Relaxed point defects in CaLu3CuAu3Si4 (P63/mmc)

Each is one defect in a periodic cell, named by the atoms that it adds and removes. Nearby atoms may have rearranged, and its site needn't be the most stable one. Unless it was free, the lattice is the bulk crystal's, which may come from another functional.

One Cu vacancy (Au18Ca6Cu5Lu18Si24), relaxed in r2SCAN:
71
Lattice="8.3888 0 -7.6922 -4.1944 7.2649 -7.6922 4.1944 7.2649 7.6922" pbc="T T T"
Ca 4.195 7.273 -11.543
Si 4.196 4.715 -9.616
Au 2.108 6.06 -9.615
Au 6.282 6.061 -9.617
Si 1.987 8.541 -9.614
Si 6.407 8.542 -9.615
Au 4.196 9.675 -9.613
Ca 8.388 0.008 -7.687
Lu 2.105 3.631 -7.692
Lu 6.324 3.653 -7.671
Lu 8.39 7.226 -7.671
Lu -0.003 7.272 -7.692
Ca 4.202 7.261 -7.687
Lu 6.302 10.889 -7.691
Au 6.311 1.208 -5.769
Si 4.193 2.421 -5.769
Si 8.389 2.603 -5.769
Cu 0 4.843 -5.762
Au 4.201 4.861 -5.769
Si -1.985 5.991 -5.765
Si 1.987 5.989 -5.765
Si 6.449 5.963 -5.769
Au -2.116 8.473 -5.769
Au 2.111 8.468 -5.769
Au 6.28 8.461 -5.769
Si 0.002 9.686 -5.769
Si 8.389 9.689 -5.769
Si 4.196 9.815 -5.773
Cu 4.194 12.108 -5.776
Au 8.389 12.124 -5.769
Si 6.18 13.256 -5.773
Lu 6.326 3.651 -3.868
Lu 10.453 3.653 -3.868
Lu 8.387 7.226 -3.868
Ca 4.201 7.26 -3.851
Lu 4.197 0.007 -3.847
Lu 2.109 3.628 -3.847
Lu -0.002 7.278 -3.847
Lu 2.09 10.896 -3.847
Lu 6.296 10.891 -3.847
Lu 10.476 10.889 -3.847
Si 8.389 4.843 -1.954
Si 2.207 1.276 -1.924
Au -0.002 2.41 -1.925
Cu 4.194 2.422 -1.923
Si 4.194 4.71 -1.923
Si 0 4.843 -1.892
Au 2.108 6.059 -1.925
Au 6.281 6.059 -1.921
Au 10.495 6.061 -1.921
Si 1.985 8.538 -1.924
Si 6.403 8.538 -1.922
Si 10.371 8.542 -1.923
Cu 0 9.687 -1.923
Au 4.194 9.674 -1.923
Cu 8.389 9.687 -1.923
Si -0.002 11.98 -1.922
Si 4.194 12.108 -1.923
Au 2.087 13.325 -1.923
Lu 6.28 3.628 0.001
Lu 2.063 3.651 0.022
Ca 4.188 7.26 0.005
Lu 8.391 7.278 0.001
Lu 2.092 10.891 0.001
Au 4.187 4.861 1.923
Si 1.94 5.963 1.923
Si 6.402 5.989 1.919
Au 2.109 8.461 1.923
Au 6.278 8.468 1.923
Si 4.193 9.815 1.927
Ca 4.187 7.261 3.841
